Relaxed structures from a DFT study of an N vacancy in a stack of orthorhombic Hf0.5Zr0.5O2 between TiN(111) electrodes

They can include metastable forms and reference structures, such as a clean host or a free molecule. Learned potentials proposed many of the starting structures, and made any amorphous part.

A periodic cell (Hf36N59O144Ti80Zr36, net moment 1.3 μB), relaxed in r2SCAN:
355
Lattice="15.1531 0 0 0 10.5307 0 -2.4378 1.1262 24.9902" pbc="T T T"
Ti 1.109 2.758 0.039
Ti 4.071 2.847 0.024
Ti 10.153 2.769 0.015
Ti 1.087 8.017 0.038
Ti 4.102 8.113 0.011
Ti 2.663 0.171 0.083
Ti 2.656 5.441 0.116
N 7.174 1.091 1.049
N 10.213 6.299 1
N 1.109 1.02 1.141
N 10.249 1.026 1.084
N 4.148 1.08 1.127
N 13.252 1.057 1.095
N 5.642 3.728 1.073
N 8.682 3.701 1.062
N 11.725 3.668 1.063
N 14.731 3.667 1.096
N 4.14 6.345 1.138
N 13.231 6.299 1.068
N 7.17 6.351 1.065
N 2.597 8.946 1.139
N 8.687 8.946 1.067
N 11.735 8.92 1.093
N 14.747 8.94 1.122
N 5.652 8.987 1.093
N 2.598 3.687 1.159
N 1.113 6.294 1.161
Ti 10.208 4.582 2.24
Ti 8.687 7.193 2.224
Ti 8.682 1.934 2.265
Ti 11.733 1.928 2.268
Ti 14.746 1.922 2.334
Ti 2.618 1.955 2.339
Ti 5.645 1.957 2.283
Ti 1.035 4.517 2.295
Ti 4.198 4.54 2.306
Ti 13.236 4.549 2.287
Ti 7.177 4.568 2.265
Ti 5.652 7.228 2.265
Ti 11.725 7.198 2.259
Ti 14.742 7.178 2.325
Ti 2.609 7.282 2.316
Ti 1.095 9.823 2.34
Ti 4.153 9.837 2.328
Ti 7.179 9.834 2.262
Ti 10.211 9.841 2.299
Ti 13.236 9.803 2.295
N 5.662 0.2 3.515
N 8.702 0.183 3.503
N 11.726 0.172 3.532
N 7.178 2.819 3.499
N 10.212 2.809 3.507
N 13.229 2.806 3.545
N 8.704 5.447 3.486
N 11.713 5.436 3.508
N 5.657 5.459 3.511
N 4.133 8.073 3.549
N 7.187 8.084 3.498
N 10.213 8.065 3.506
N 13.223 8.067 3.546
N 2.614 0.174 3.569
N 14.734 0.176 3.567
N 1.1 2.808 3.576
N 4.133 2.81 3.553
N 14.736 5.437 3.555
N 1.096 8.072 3.573
Ti 7.198 1.037 4.719
Ti 8.707 3.69 4.712
Ti 7.175 6.312 4.699
Ti 10.204 6.335 4.741
Ti 5.654 8.958 4.743
Ti 8.699 8.956 4.722
Ti 13.201 1.035 4.805
Ti 1.102 1.055 4.83
Ti 4.136 1.061 4.78
Ti 10.207 1.065 4.755
Ti 2.628 3.614 4.844
Ti -0.407 3.696 4.785
Ti 5.638 3.682 4.755
Ti 11.706 3.687 4.781
Ti 13.198 6.291 4.777
Ti 1.039 6.355 4.841
Ti 4.193 6.351 4.812
Ti 2.631 8.943 4.822
Ti -0.41 8.965 4.783
Ti 11.706 8.951 4.797
N 5.7 1.949 5.939
N 8.7 1.923 5.931
N 10.205 4.541 5.932
N 7.189 4.581 5.875
N 5.673 7.214 5.932
N 8.694 7.182 5.924
N 10.194 9.813 5.939
N 7.18 9.866 5.905
N -0.437 1.928 6.006
N 2.639 1.9 6.018
N 11.716 1.956 5.97
N 4.151 4.546 5.979
N 1.104 4.575 5.981
N 13.18 4.595 6
N -0.439 7.193 5.997
N 2.626 7.169 5.97
N 11.71 7.217 5.965
N 1.092 9.837 6.004
N 4.161 9.823 5.957
N 13.174 9.858 6.008
Ti 7.226 2.865 7.013
Ti 5.722 5.426 7.007
Ti 8.692 5.4 7.044
Ti 7.192 8.117 6.986
Ti 5.653 10.74 7.026
Ti 1.088 2.824 7.146
Ti 10.212 2.764 7.113
Ti 13.252 2.872 7.101
Ti -0.459 5.418 7.12
Ti 2.644 5.407 7.112
Ti 11.628 5.505 7.091
Ti 10.205 8.042 7.113
Ti 1.087 8.085 7.144
Ti 4.199 8.1 7.116
Ti 13.242 8.13 7.091
Ti -0.49 10.692 7.135
Ti 8.697 10.691 7.052
Ti 11.615 10.776 7.111
Ti 4.22 2.799 7.151
Ti 2.674 10.631 7.164
O 5.818 9.015 8.132
O 5.845 3.691 8.191
O 7.165 6.36 8.155
O 1.212 1.115 8.35
O -0.548 3.535 8.437
O 8.71 3.623 8.436
O 1.165 6.402 8.357
O -0.576 8.778 8.438
O 4.243 0.93 8.485
O 9.927 1.027 8.498
O 9.954 6.276 8.474
O 8.699 8.821 8.454
Zr 2.679 2.267 9.554
Zr 10.467 4.479 9.57
Zr 0.767 4.723 9.57
Zr 2.621 7.553 9.566
Zr 10.46 9.76 9.572
Zr 0.716 9.989 9.577
Zr 8.096 1.852 9.727
Zr 13.119 1.715 9.827
Zr 13.101 7.015 9.828
Zr 8.103 7.108 9.778
Zr 4.834 9.658 9.788
Zr 4.926 4.422 9.85
O 6.666 0.592 10.612
O 6.644 3.171 10.724
O 11.736 3.192 10.701
O 6.66 5.839 10.699
O 6.614 8.437 10.702
O 11.714 8.459 10.709
O 11.711 0.557 10.821
O 11.71 5.824 10.812
O 1.784 0.72 11.007
O 1.373 3.269 10.985
O -0.805 5.549 11.034
O 1.779 5.983 11.031
O 1.317 8.553 11.021
O 9.177 0.502 11.086
O 9.201 3.124 11.122
O 9.177 5.771 11.077
O -0.807 10.801 11.078
O 4.008 2.897 11.169
O 9.174 8.376 11.178
O 3.952 8.158 11.25
O 14.034 2.79 11.449
O 13.996 8.042 11.485
O 4.391 10.693 11.605
O 4.401 5.414 11.661
Hf 7.74 9.744 11.935
Hf 5.538 1.796 12.005
Hf 10.574 1.841 12.047
Hf 12.914 4.407 12.031
Hf 7.754 4.47 11.964
Hf 5.513 7.08 12.021
Hf 10.585 7.103 12.063
Hf 12.898 9.677 12.055
Hf 0.484 1.787 12.206
Hf 2.708 4.44 12.173
Hf 0.472 7.055 12.216
Hf 2.705 9.7 12.159
O 6.898 0.663 13.24
O 11.9 0.618 13.317
O 6.465 3.296 13.259
O 11.523 3.262 13.284
O 6.9 5.931 13.268
O 11.908 5.881 13.307
O 11.513 8.528 13.296
O 6.46 8.569 13.253
O 1.434 3.163 13.476
O 1.773 5.793 13.501
O 1.428 8.428 13.492
O 1.772 11.064 13.492
O 8.86 3.991 13.746
O 9.529 1.362 13.794
O 9.532 6.62 13.798
O 8.843 9.267 13.755
O -0.605 1.277 13.925
O 4.538 1.406 13.912
O 3.777 3.949 13.94
O -1.251 3.97 13.864
O -0.604 6.539 13.935
O 4.541 6.681 13.942
O -1.259 9.24 13.883
O 3.772 9.226 13.947
Zr 7.839 2.239 14.564
Zr 12.895 2.202 14.619
Zr 10.517 4.837 14.592
Zr 5.461 4.867 14.558
Zr 7.836 7.508 14.559
Zr 12.899 7.473 14.625
Zr 5.455 10.129 14.555
Zr 10.499 10.106 14.595
Zr 2.841 2.164 14.73
Zr 2.834 7.436 14.737
Zr 0.398 4.788 14.761
Zr 0.403 10.058 14.758
O 6.868 0.842 15.85
O 6.488 3.487 15.844
O 6.48 8.748 15.845
O 11.883 0.847 15.899
O 11.526 3.476 15.875
O 6.875 6.104 15.858
O 11.885 6.109 15.888
O 11.522 8.744 15.877
O 1.769 0.854 16.014
O 1.436 3.477 16.038
O 1.77 6.121 16.022
O 1.429 8.745 16.045
O 8.881 2.818 16.341
O 8.877 8.083 16.338
O -1.223 2.801 16.407
O 4.448 5.425 16.367
O 9.504 5.428 16.376
O -1.23 8.062 16.42
O 4.446 10.695 16.365
O 9.494 10.703 16.377
O 3.83 2.805 16.459
O -0.617 5.434 16.498
O 3.826 8.074 16.464
O -0.62 10.701 16.496
Hf 5.511 1.89 17.103
Hf 10.518 1.897 17.14
Hf 7.835 4.52 17.128
Hf 5.507 7.154 17.097
Hf 10.521 7.165 17.126
Hf 7.825 9.79 17.123
Hf 2.81 4.537 17.224
Hf 12.865 4.516 17.169
Hf 2.811 9.802 17.223
Hf 12.86 9.784 17.172
Hf 0.422 1.892 17.263
Hf 0.422 7.158 17.272
O 6.506 3.232 18.402
O 11.51 3.264 18.436
O 6.834 5.876 18.427
O 11.863 5.896 18.44
O 6.49 8.503 18.415
O 11.507 8.522 18.434
O 6.831 11.143 18.437
O 1.748 5.812 18.53
O 1.75 11.083 18.521
O 11.854 11.155 18.456
O 1.44 3.186 18.594
O 1.444 8.452 18.598
O 4.444 1.346 18.791
O 4.439 6.613 18.777
O 9.476 1.385 18.882
O -1.262 3.98 18.917
O 3.83 3.956 18.928
O 8.839 3.994 18.922
O 9.476 6.633 18.862
O -1.262 9.248 18.918
O 3.827 9.229 18.935
O 8.838 9.265 18.884
O -0.621 1.347 19.009
O -0.618 6.612 19.017
Zr 7.837 2.226 19.741
Zr 12.868 2.242 19.725
Zr 5.455 4.868 19.667
Zr 10.483 4.891 19.694
Zr 7.84 7.476 19.699
Zr 12.864 7.511 19.722
Zr 5.444 10.146 19.684
Zr 10.466 10.145 19.709
Zr 2.88 2.161 19.778
Zr 0.382 4.808 19.798
Zr 2.894 7.423 19.781
Zr 0.387 10.074 19.789
O 1.699 0.949 21.042
O 6.43 3.547 20.998
O 11.412 3.542 21.059
O 4.2 5.772 21.113
O 1.707 6.213 21.06
O 6.767 6.151 21.091
O 11.88 6.172 21.059
O 6.423 8.787 21.061
O 11.442 8.817 21.058
O 4.183 11.036 21.13
O 6.736 11.428 21.097
O 11.9 11.443 21.09
O 1.406 3.59 21.246
O 1.395 8.85 21.247
O 8.921 8.205 21.325
O -1.263 2.973 21.41
O 3.865 3.087 21.433
O 9.401 5.622 21.374
O -1.254 8.235 21.412
O 3.859 8.335 21.437
O 9.414 10.912 21.364
O 8.843 2.928 21.475
O -0.717 5.521 21.495
O -0.704 10.788 21.489
Hf 7.889 9.8 22.119
Hf 0.283 1.936 22.18
Hf 5.333 1.997 22.215
Hf 7.874 4.622 22.167
Hf 2.847 4.739 22.239
Hf 0.277 7.187 22.196
Hf 5.351 7.226 22.215
Hf 2.83 9.965 22.223
Hf 10.483 2.01 22.265
Hf 12.787 4.638 22.278
Hf 10.465 7.258 22.273
Hf 12.814 9.889 22.259
O 12.205 3.037 23.625
O 4.594 5.685 23.61
O 11.09 5.656 23.584
O 12.237 8.315 23.633
O 10.973 10.945 23.623
O 4.74 11.067 23.645
O 6.34 3.058 23.662
O 1.622 5.76 23.675
O 1.628 11.03 23.658
O 7.768 11.005 23.762
O 0.196 3.054 23.857
O 0.21 8.318 23.865
Ti 10.795 3.93 24.925
Ti 4.727 4.015 24.921
Ti 9.305 6.51 24.907
Ti 6.196 6.584 24.919
Ti 10.835 9.205 24.935
Ti 4.683 9.285 24.917
Ti 9.335 1.207 24.985
Ti 3.213 1.307 24.978
Ti 6.315 1.281 24.988
Ti 12.318 1.3 24.966
Ti 3.231 6.611 24.957
Ti 12.346 6.576 24.951
Ti 7.791 9.219 24.985
